Relaxed point defects in SbAsSe3 (Pnma)

Each is one defect in a periodic cell, named by the atoms that it adds and removes. Nearby atoms may have rearranged, and its site needn't be the most stable one. Unless it was free, the lattice is the bulk crystal's, which may come from another functional.

Zr in place of one As atom (As11Sb12Se36Zr, charge +1), loosely relaxed in r2SCAN+rVV10:
60
Lattice="9.6193 0 0 0 11.6165 0 0 0 13.8664" pbc="T T T"
Se 8.054 2.885 0.359
Se 8.066 6.764 0.398
Se 8.064 10.65 0.371
As 3.437 2.891 0.785
As 3.432 6.764 0.783
As 3.433 10.638 0.796
Se 4.87 1.001 1.676
Se 4.865 4.887 1.68
Se 4.858 8.747 1.687
Sb 0.296 0.968 1.855
Sb 0.304 4.833 1.883
Sb 0.286 8.714 1.873
Se 1.974 2.912 2.907
Se 1.95 6.787 2.906
Se 1.961 10.663 2.907
Se 6.755 2.902 4.016
Se 6.751 6.786 4
Se 6.764 10.651 4.018
Sb 5.124 4.838 4.947
Sb 5.131 0.967 5.013
Sb 5.104 8.687 4.96
Se 0.018 1.002 5.324
Se 9.612 4.895 5.29
Se 9.612 8.721 5.277
As 8.19 6.769 6.198
As 8.151 10.585 6.209
As 8.174 2.95 6.257
Se 3.218 6.779 6.542
Se 3.173 2.861 6.571
Se 3.175 10.673 6.616
Se 6.395 0.967 7.321
Se 6.378 4.827 7.279
Se 6.37 8.739 7.278
Zr 1.477 0.942 7.565
As 1.391 4.912 7.667
As 1.418 8.671 7.673
Se 9.592 2.931 8.54
Se 9.594 6.753 8.591
Se 9.613 10.571 8.58
Sb 4.502 6.761 8.839
Sb 4.527 2.918 8.863
Sb 4.531 10.631 8.903
Se 2.92 0.966 9.878
Se 2.86 4.832 9.855
Se 2.872 8.687 9.858
Se 7.706 0.954 10.955
Se 7.702 4.843 10.972
Se 7.71 8.69 10.979
Sb 9.368 2.912 11.966
Sb 9.401 6.774 12.018
Sb 9.377 10.643 11.97
Se 4.831 2.881 12.194
Se 4.809 6.74 12.192
Se 4.82 10.591 12.188
As 6.251 0.984 13.085
As 6.252 4.859 13.083
As 6.247 8.718 13.082
Se 1.635 0.978 13.483
Se 1.626 4.839 13.489
Se 1.621 8.724 13.486

Zr in place of one As atom (As11Sb12Se36Zr, charge -1), loosely relaxed in r2SCAN+rVV10:
60
Lattice="9.6193 0 0 0 11.6165 0 0 0 13.8664" pbc="T T T"
Se 8.025 2.896 0.37
Se 8.038 6.739 0.367
Se 8.038 10.621 0.411
As 3.401 2.914 0.771
As 3.388 6.765 0.759
As 3.403 10.604 0.781
Se 4.833 1.015 1.63
Se 4.817 4.856 1.648
Se 4.8 8.736 1.676
Sb 0.298 4.85 1.92
Sb 0.251 8.713 1.882
Sb 0.221 0.958 1.959
Se 1.955 2.901 2.901
Se 1.948 6.778 2.898
Se 1.909 10.657 2.914
Se 6.861 2.949 3.883
Se 6.744 6.826 3.918
Se 6.811 10.645 3.851
Sb 5.328 0.979 4.799
Sb 5.236 4.88 4.955
Sb 5.206 8.731 5.03
Se 0.105 4.928 5.212
Se 0.119 8.744 5.235
Se 0.183 1.033 5.423
As 8.34 2.972 6.234
As 8.257 6.711 6.235
As 8.312 10.444 6.244
Se 3.169 2.869 6.504
Se 3.287 6.798 6.563
Se 3.195 10.701 6.744
Se 6.544 1.037 7.167
Se 6.537 4.906 7.247
Se 6.516 8.796 7.272
Zr 1.649 1.022 7.715
As 1.468 4.901 7.736
As 1.471 8.697 7.702
Se 9.581 3.004 8.522
Se 9.534 6.744 8.515
Se 9.55 10.55 8.468
Sb 4.731 2.516 8.585
Sb 4.367 6.767 8.988
Sb 4.212 11.206 9.154
Se 2.821 4.786 9.854
Se 2.707 8.618 9.929
Se 2.12 0.695 10.318
Se 7.674 4.821 10.941
Se 7.75 0.936 10.954
Se 7.685 8.687 10.961
Sb 9.369 2.908 11.991
Sb 9.339 6.775 11.953
Sb 9.463 10.684 12.021
Se 4.793 2.822 12.146
Se 4.772 6.712 12.19
Se 4.821 10.59 12.244
As 6.21 4.822 13.023
As 6.253 0.994 13.082
As 6.29 8.705 13.055
Se 1.48 0.957 13.531
Se 1.576 4.84 13.475
Se 1.599 8.7 13.48

Zr in place of one As atom (As11Sb12Se36Zr, charge +1), relaxed in HSE06:
60
Lattice="9.6193 0 0 0 11.6165 0 0 0 13.8664" pbc="T T T"
Se 8.064 2.88 0.366
Se 8.081 6.763 0.403
Se 8.071 10.65 0.377
As 3.415 2.886 0.791
As 3.412 6.758 0.788
As 3.415 10.633 0.797
Se 4.826 0.997 1.66
Se 4.817 4.884 1.671
Se 4.812 8.743 1.675
Sb 0.318 0.969 1.829
Sb 0.319 4.837 1.845
Sb 0.304 8.714 1.837
Se 1.949 2.913 2.867
Se 1.926 6.787 2.865
Se 1.941 10.66 2.863
Se 6.752 6.779 4.036
Se 6.767 2.908 4.051
Se 6.768 10.653 4.058
Sb 5.18 0.978 5.023
Sb 5.157 4.834 4.967
Sb 5.135 8.689 4.975
Se 9.616 0.996 5.349
Se 9.581 4.905 5.3
Se 9.58 8.716 5.288
As 8.207 6.77 6.214
As 8.159 10.566 6.243
As 8.197 2.955 6.297
Se 3.231 6.776 6.548
Se 3.161 2.85 6.569
Se 3.17 10.679 6.613
Se 6.395 0.978 7.315
Se 6.388 4.813 7.268
Se 6.362 8.759 7.265
Zr 1.479 0.947 7.552
As 1.399 4.905 7.652
As 1.411 8.68 7.668
Se 9.615 2.95 8.54
Se 0.018 6.753 8.576
Se 0.021 10.562 8.578
Sb 4.487 2.905 8.827
Sb 4.48 6.757 8.813
Sb 4.496 10.642 8.869
Se 2.86 4.836 9.808
Se 2.875 8.682 9.812
Se 2.909 0.967 9.856
Se 7.725 0.955 10.989
Se 7.725 4.843 11.015
Se 7.731 8.69 11.02
Sb 9.345 2.906 12.002
Sb 9.351 10.645 12.008
Sb 9.382 6.774 12.053
Se 4.869 2.886 12.204
Se 4.849 6.74 12.205
Se 4.863 10.589 12.194
As 6.266 0.989 13.078
As 6.265 4.862 13.08
As 6.261 8.722 13.078
Se 1.615 0.98 13.482
Se 1.607 4.839 13.483
Se 1.602 8.725 13.479

Zr in place of one As atom (As11Sb12Se36Zr, charge -1), relaxed in HSE06:
60
Lattice="9.6193 0 0 0 11.6165 0 0 0 13.8664" pbc="T T T"
Se 8.031 2.895 0.367
Se 8.052 6.755 0.374
Se 8.035 10.623 0.403
As 3.381 2.921 0.772
As 3.363 6.764 0.765
As 3.381 10.613 0.779
Se 4.774 1.033 1.644
Se 4.749 4.861 1.654
Se 4.731 8.733 1.686
Sb 0.248 0.967 1.926
Sb 0.273 4.851 1.853
Sb 0.254 8.722 1.876
Se 1.928 2.915 2.84
Se 1.903 6.776 2.85
Se 1.885 10.664 2.883
Se 6.726 10.646 3.841
Se 6.799 2.95 3.899
Se 6.712 6.81 3.892
Sb 5.305 0.982 4.846
Sb 5.274 4.88 5.003
Sb 5.257 8.724 4.997
Se 0.101 4.903 5.173
Se 0.115 8.672 5.205
Se 0.194 1.128 5.375
As 8.392 2.99 6.183
As 8.323 6.674 6.199
As 8.309 10.312 6.261
Se 3.238 2.826 6.587
Se 3.308 6.823 6.659
Se 3.219 10.734 6.801
Se 6.59 1.003 7.128
Se 6.544 4.936 7.246
Se 6.574 8.78 7.227
Zr 1.576 1 7.659
As 1.54 4.893 7.746
As 1.544 8.651 7.736
Se 9.543 10.518 8.421
Sb 4.89 2.494 8.545
Se 9.586 3.039 8.477
Se 9.565 6.714 8.453
Sb 4.321 6.761 9.06
Sb 4.226 11.334 9.147
Se 2.795 4.791 9.858
Se 2.654 8.588 9.937
Se 2.109 0.733 10.241
Se 7.733 0.936 11.013
Se 7.7 4.831 10.998
Se 7.685 8.693 11.028
Sb 9.354 2.895 12.014
Sb 9.343 6.781 12.005
Sb 9.417 10.67 12.058
Se 4.842 2.841 12.162
Se 4.812 6.716 12.222
Se 4.834 10.6 12.279
As 6.232 4.817 13.034
As 6.243 1.006 13.098
As 6.274 8.722 13.078
Se 1.472 0.953 13.515
Se 1.54 4.847 13.46
Se 1.562 8.72 13.495

Zr in place of one As atom (As11Sb12Se36Zr, atomic moments summing to 0.5 μB), loosely relaxed in HSE06:
60
Lattice="9.6193 0 0 0 11.6165 0 0 0 13.8664" pbc="T T T"
Se 8.06 2.873 0.368
Se 8.074 6.763 0.407
Se 8.061 10.649 0.367
As 3.405 2.882 0.798
As 3.407 6.749 0.786
As 3.409 10.625 0.798
Se 4.803 1.007 1.679
Se 4.793 4.892 1.688
Se 4.799 8.738 1.672
Sb 0.293 0.96 1.836
Sb 0.284 4.836 1.847
Sb 0.284 8.714 1.854
Se 1.926 2.909 2.867
Se 1.913 6.786 2.856
Se 1.933 10.655 2.862
Se 6.71 2.948 4.071
Se 6.73 6.824 4.059
Se 6.783 10.682 4.058
Sb 5.166 0.984 5.037
Sb 5.175 8.767 5.013
Sb 5.04 4.966 5.05
Se 0.04 0.95 5.324
Se 9.55 4.889 5.264
Se 0.023 8.647 5.312
As 8.109 3.072 6.184
As 8.248 6.827 6.17
As 8.278 10.748 6.277
Se 3.232 6.797 6.533
Se 3.19 2.829 6.56
Se 3.132 10.662 6.59
Se 6.4 0.953 7.314
Se 6.351 4.794 7.272
Se 6.344 8.754 7.323
Zr 1.449 0.933 7.579
As 1.406 4.801 7.738
As 1.426 8.546 7.685
Se 9.591 2.954 8.567
Se 0.036 6.711 8.606
Se 9.584 10.665 8.563
Sb 4.558 6.751 8.75
Sb 4.522 2.844 8.803
Sb 4.511 10.602 8.787
Se 2.928 0.947 9.848
Se 2.902 4.802 9.788
Se 2.912 8.643 9.793
Se 7.701 0.956 11
Se 7.71 4.843 11.03
Se 7.723 8.691 11.02
Sb 9.349 2.903 11.997
Sb 9.343 10.646 11.994
Sb 9.385 6.78 12.056
Se 4.855 2.886 12.208
Se 4.845 6.729 12.194
Se 4.855 10.589 12.198
As 6.251 0.996 13.085
As 6.247 4.865 13.082
As 6.24 8.729 13.079
Se 1.602 0.98 13.489
Se 1.587 4.839 13.483
Se 1.58 8.733 13.483
